Relaxed crystal structures

CaPdPb (P-62m), relaxed in PBE:
{"group": "P-62m", "cell": {"a": 7.956, "c": 3.94}, "sites": [["Ca", "3f", 0.3995, 0, 0], ["Pd", "1a", 0, 0, 0], ["Pd", "2d", "1/3", "2/3", 0.5], ["Pb", "3g", 0.7315, 0, 0.5]]}

RaPdTl (P-62m), relaxed in r2SCAN:
{"group": "P-62m", "cell": {"a": 8.236, "c": 4.554}, "sites": [["Ra", "3f", 0.414, 0, 0], ["Pd", "1a", 0, 0, 0], ["Pd", "2d", "1/3", "2/3", 0.5], ["Tl", "3g", 0.7624, 0, 0.5]]}

RaPdHg (P-62m), relaxed in r2SCAN:
{"group": "P-62m", "cell": {"a": 8.124, "c": 4.508}, "sites": [["Ra", "3f", 0.4073, 0, 0], ["Pd", "1a", 0, 0, 0], ["Pd", "2d", "1/3", "2/3", 0.5], ["Hg", "3g", 0.7589, 0, 0.5]]}

Ra3Pd2PtHg3 (P-62m), relaxed in r2SCAN:
{"group": "P-62m", "cell": {"a": 8.09, "c": 4.529}, "sites": [["Ra", "3f", 0.4047, 0, 0], ["Pt", "1a", 0, 0, 0], ["Pd", "2d", "1/3", "2/3", 0.5], ["Hg", "3g", 0.7566, 0, 0.5]]}

Ra3Pd2Hg4 (P-62m), relaxed in r2SCAN:
{"group": "P-62m", "cell": {"a": 8.423, "c": 4.545}, "sites": [["Ra", "3f", 0.4019, 0, 0], ["Hg", "1a", 0, 0, 0], ["Pd", "2d", "1/3", "2/3", 0.5], ["Hg", "3g", 0.7183, 0, 0.5]]}

Ra3Pd2AgHg3 (P-62m), relaxed in r2SCAN:
{"group": "P-62m", "cell": {"a": 8.316, "c": 4.475}, "sites": [["Ra", "3f", 0.4084, 0, 0], ["Ag", "1a", 0, 0, 0], ["Pd", "2d", "1/3", "2/3", 0.5], ["Hg", "3g", 0.7421, 0, 0.5]]}

Ra3Pd2Ag3Tl (P-62m), relaxed in r2SCAN:
{"group": "P-62m", "cell": {"a": 8.296, "c": 4.416}, "sites": [["Ra", "3f", 0.4206, 0, 0], ["Tl", "1a", 0, 0, 0], ["Pd", "2d", "1/3", "2/3", 0.5], ["Ag", "3g", 0.7446, 0, 0.5]]}

Ra3Pd2PtCd3 (P-62m), relaxed in PBE:
{"group": "P-62m", "cell": {"a": 8.123, "c": 4.6}, "sites": [["Ra", "3f", 0.4139, 0, 0], ["Pt", "1a", 0, 0, 0], ["Pd", "2d", "1/3", "2/3", 0.5], ["Cd", "3g", 0.7706, 0, 0.5]]}

Ra3Pd2PtCd3 (P-62m), relaxed in r2SCAN:
{"group": "P-62m", "cell": {"a": 8.039, "c": 4.596}, "sites": [["Ra", "3f", 0.4157, 0, 0], ["Pt", "1a", 0, 0, 0], ["Pd", "2d", "1/3", "2/3", 0.5], ["Cd", "3g", 0.7741, 0, 0.5]]}

RaPdCd (P-62m), relaxed in PBE:
{"group": "P-62m", "cell": {"a": 8.165, "c": 4.59}, "sites": [["Ra", "3f", 0.4169, 0, 0], ["Pd", "1a", 0, 0, 0], ["Pd", "2d", "1/3", "2/3", 0.5], ["Cd", "3g", 0.7712, 0, 0.5]]}

Ra3Pd2AgCd3 (P-62m), relaxed in r2SCAN:
{"group": "P-62m", "cell": {"a": 8.196, "c": 4.593}, "sites": [["Ra", "3f", 0.4216, 0, 0], ["Ag", "1a", 0, 0, 0], ["Pd", "2d", "1/3", "2/3", 0.5], ["Cd", "3g", 0.763, 0, 0.5]]}
